Relaxed structures: Ccce AuSn4(001) on R-3m Ba3V2O8(0001)

3 cells of AuSn4(001) on 4 of Ba3V2O8(0001), with [3-10] along [1-210]; the film is strained by +1.7% and −2.5% in the plane and +0.6% along its normal. The learned potential PET-MAD placed the film on the substrate, for up to three pairs of terminations. DFT then relaxed up to 6 Å on each side of the interface, with the rest of the substrate held and the rest of the film rigid, and the same atoms of each slab alone.

The interface (12 Au, 36 Ba, 96 O, 48 Sn and 24 V atoms), relaxed in r2SCAN+rVV10:
216
Lattice="11.5015 0 0 -5.7508 9.9606 0 0 0 48" pbc="T T F"
Ba -2.87 4.979 7.065
Ba 2.881 4.979 7.065
Ba -5.745 9.959 7.065
Ba 0.006 9.959 7.065
O 2.853 0.064 7.513
O 8.604 0.064 7.513
O 4.268 2.442 7.523
O 10.018 2.442 7.523
O 1.503 2.477 7.527
O 7.253 2.477 7.527
O -0.022 5.044 7.513
O 5.729 5.044 7.513
O 1.392 7.423 7.523
O 7.143 7.423 7.523
O -1.373 7.457 7.527
O 4.378 7.457 7.527
V 2.876 1.658 8.114
V 8.627 1.658 8.114
V 0.001 6.638 8.114
V 5.751 6.638 8.114
O 2.874 4.974 9.531
O 8.625 4.974 9.531
O -0.001 9.954 9.531
O 5.75 9.954 9.531
Ba 0.001 3.327 9.604
Ba 5.752 3.327 9.604
Ba -2.874 8.307 9.604
Ba 2.877 8.307 9.604
O 2.877 1.642 9.826
O 8.628 1.642 9.826
O 0.001 6.622 9.826
O 5.752 6.622 9.826
V 0 0 11.241
V 5.751 0 11.241
V -2.876 4.98 11.241
V 2.875 4.98 11.241
O 0 1.615 11.808
O 5.751 1.615 11.808
O -1.476 4.173 11.808
O 1.476 4.173 11.808
O 4.275 4.173 11.808
O 7.227 4.173 11.808
O -2.875 6.596 11.808
O 2.875 6.596 11.808
O -4.352 9.153 11.808
O -1.399 9.153 11.808
O 1.399 9.153 11.808
O 4.352 9.153 11.808
Ba 2.875 1.66 12.382
Ba 8.626 1.66 12.382
Ba 0 6.64 12.382
Ba 5.751 6.64 12.382
Ba 0 3.32 14.014
Ba 5.751 3.32 14.014
Ba -2.875 8.3 14.014
Ba 2.875 8.3 14.014
O 1.399 0.808 14.588
O 4.352 0.808 14.588
O 7.15 0.808 14.588
O 10.102 0.808 14.588
O 2.875 3.365 14.588
O 8.626 3.365 14.588
O -1.476 5.788 14.588
O 1.476 5.788 14.588
O 4.274 5.788 14.588
O 7.227 5.788 14.588
O 0 8.345 14.588
O 5.751 8.345 14.588
V 0 0 15.172
V 5.751 0 15.172
V -2.875 4.98 15.172
V 2.875 4.98 15.172
O 0 3.32 16.616
O 5.751 3.32 16.616
O -2.875 8.3 16.616
O 2.875 8.3 16.616
Ba 2.875 1.66 16.746
Ba 8.626 1.66 16.746
Ba 0 6.64 16.746
Ba 5.751 6.64 16.746
O 0 0 16.875
O 5.751 0 16.875
O -2.875 4.98 16.875
O 2.875 4.98 16.875
V 0 3.32 18.32
V 5.751 3.32 18.32
V -2.875 8.3 18.32
V 2.875 8.3 18.32
O -1.399 2.512 18.903
O 1.399 2.512 18.903
O 4.352 2.512 18.903
O 7.15 2.512 18.903
O 0 4.936 18.903
O 5.751 4.936 18.903
O -4.274 7.493 18.903
O -1.476 7.493 18.903
O 1.476 7.493 18.903
O 4.274 7.493 18.903
O -2.875 9.916 18.903
O 2.875 9.916 18.903
Ba 0 0 19.478
Ba 5.751 0 19.478
Ba -2.875 4.98 19.478
Ba 2.875 4.98 19.478
Ba 2.875 1.66 21.109
Ba 8.626 1.66 21.109
Ba 0 6.64 21.109
Ba 5.751 6.64 21.109
O 0 1.705 21.683
O 5.751 1.705 21.683
O -1.399 4.128 21.683
O 1.399 4.128 21.683
O 4.352 4.128 21.683
O 7.15 4.128 21.683
O -2.875 6.685 21.683
O 2.875 6.685 21.683
O -4.274 9.108 21.683
O -1.476 9.108 21.683
O 1.476 9.108 21.683
O 4.275 9.108 21.683
V 0 3.32 22.247
V 5.747 3.325 22.271
V -2.877 8.297 22.27
V 2.88 8.301 22.274
O 5.676 6.579 23.577
O 3.013 1.557 23.72
O 8.433 1.578 23.742
O 0.031 6.918 23.725
Ba 5.77 0.02 23.804
Ba 8.593 4.908 23.837
Ba 0.105 0.033 23.87
O -0.003 3.328 23.949
Ba 2.83 5.026 23.858
O 5.762 3.349 23.972
O -2.924 8.281 23.97
O 2.89 8.286 23.979
V 5.724 6.609 25.261
V 2.983 1.647 25.423
V 8.576 1.589 25.44
V -0.038 6.8 25.42
O 7.102 5.797 25.845
O 10.063 0.93 25.905
O 2.736 3.252 25.907
O -1.36 5.832 25.881
O 4.35 5.841 25.912
O 5.756 8.204 25.858
O 1.719 0.691 25.986
O 8.524 3.191 25.978
O 1.364 6.048 25.977
O 4.546 1.124 26.082
O -0.258 8.393 26.141
O 7.292 0.613 26.165
Ba -0.076 3.475 26.491
Ba 5.672 3.572 26.595
Ba -3.09 8.03 26.591
Ba 3.177 8.246 26.588
Sn 5.742 0.065 27.645
Sn 2.911 0.452 29.204
Sn 8.18 4.024 29.271
Sn 6.057 6.236 29.263
Sn 0.86 2.529 29.688
Sn 1.332 7.796 29.674
Au 7.12 1.66 30.036
Au -4.256 8.382 30.349
Au 1.375 5.105 30.45
Sn 4.288 8.409 30.936
Sn 9.864 1.569 30.965
Sn 4.081 4.966 31.025
Sn -1.425 8.2 31.025
Sn 4.587 1.851 31.14
Sn -1.329 5.104 31.106
Sn 1.245 9.842 32.201
Sn 7.453 3.534 32.341
Sn 6.962 6.426 32.34
Sn 1.746 0.151 32.464
Sn 1.226 3.032 32.542
Sn 1.709 6.921 32.581
Au -1.433 3.266 33.395
Au 4.368 6.645 33.369
Au -1.356 9.899 33.389
Sn 8.89 0.88 34.428
Sn 5.52 2.383 34.432
Sn 3.139 4.2 34.428
Sn -0.231 5.703 34.432
Sn -2.611 7.52 34.428
Sn 5.52 9.023 34.432
Sn 2.646 0.721 35.563
Sn 0.264 2.541 35.562
Sn 8.396 4.041 35.563
Sn 6.015 5.862 35.562
Sn 2.646 7.361 35.563
Sn 0.264 9.182 35.562
Au 7.205 1.628 36.633
Au 1.454 4.948 36.633
Au -4.296 8.268 36.633
Sn 9.824 1.392 37.636
Sn 4.585 1.863 37.642
Sn 4.074 4.713 37.636
Sn -1.165 5.183 37.642
Sn -1.677 8.033 37.636
Sn 4.585 8.504 37.642
Sn 1.583 0.111 38.949
Sn 1.334 3.151 38.948
Sn 7.334 3.431 38.949
Sn 7.085 6.471 38.948
Sn 1.583 6.751 38.949
Sn 1.334 9.791 38.948
Au -1.417 3.284 39.639
Au 4.334 6.604 39.639
Au -1.417 9.924 39.639
Sn 8.957 1.127 40.887
Sn 5.481 2.114 40.888
Sn 3.206 4.447 40.887
Sn -0.27 5.434 40.888
Sn -2.544 7.767 40.887
Sn 5.481 8.754 40.888

The strained slab of Ccce AuSn4(001) alone (12 Au and 48 Sn atoms), relaxed in r2SCAN+rVV10:
60
Lattice="11.5015 0 0 -5.7508 9.9606 0 0 0 25.6" pbc="T T F"
Sn 8.711 3.476 6.75
Sn -0.02 9.789 6.756
Sn 2.668 0.444 6.96
Sn 0.273 2.858 6.966
Sn 6.71 5.768 7.358
Sn 1.987 7.496 7.356
Au 7.215 1.659 8.169
Au 1.378 5.001 8.289
Au -4.194 8.269 8.289
Sn 4.168 4.996 8.784
Sn 4.519 8.284 8.788
Sn -1.376 5.055 8.907
Sn -1.442 8.219 8.913
Sn 10.012 1.457 8.994
Sn 4.416 1.861 8.989
Sn 7.467 3.485 10.222
Sn 1.207 9.795 10.222
Sn 1.737 0.231 10.258
Sn 1.188 3.085 10.261
Sn 6.997 6.362 10.378
Sn 1.679 6.915 10.376
Au 4.338 6.643 11.207
Au 4.346 0.007 11.277
Au -1.422 3.322 11.275
Sn 8.899 0.912 12.306
Sn 5.528 2.415 12.311
Sn 3.148 4.232 12.306
Sn -0.222 5.735 12.311
Sn -2.603 7.553 12.306
Sn 5.528 9.056 12.311
Sn 2.654 0.753 13.442
Sn 0.273 2.574 13.441
Sn 8.405 4.073 13.442
Sn 6.024 5.894 13.441
Sn 2.654 7.394 13.442
Sn 0.273 9.214 13.441
Au 7.213 1.661 14.511
Au 1.463 4.981 14.511
Au -4.288 8.301 14.511
Sn 9.833 1.425 15.514
Sn 4.594 1.895 15.52
Sn 4.082 4.745 15.514
Sn -1.157 5.216 15.52
Sn -1.669 8.065 15.514
Sn 4.594 8.536 15.52
Sn 1.591 0.143 16.827
Sn 1.343 3.183 16.826
Sn 7.342 3.463 16.827
Sn 7.093 6.503 16.826
Sn 1.591 6.783 16.827
Sn 1.343 9.823 16.826
Au -1.408 3.316 17.518
Au 4.342 6.637 17.518
Au -1.408 9.957 17.518
Sn 8.966 1.159 18.765
Sn 5.489 2.146 18.766
Sn 3.215 4.479 18.765
Sn -0.261 5.467 18.766
Sn -2.536 7.8 18.765
Sn 5.489 8.787 18.766
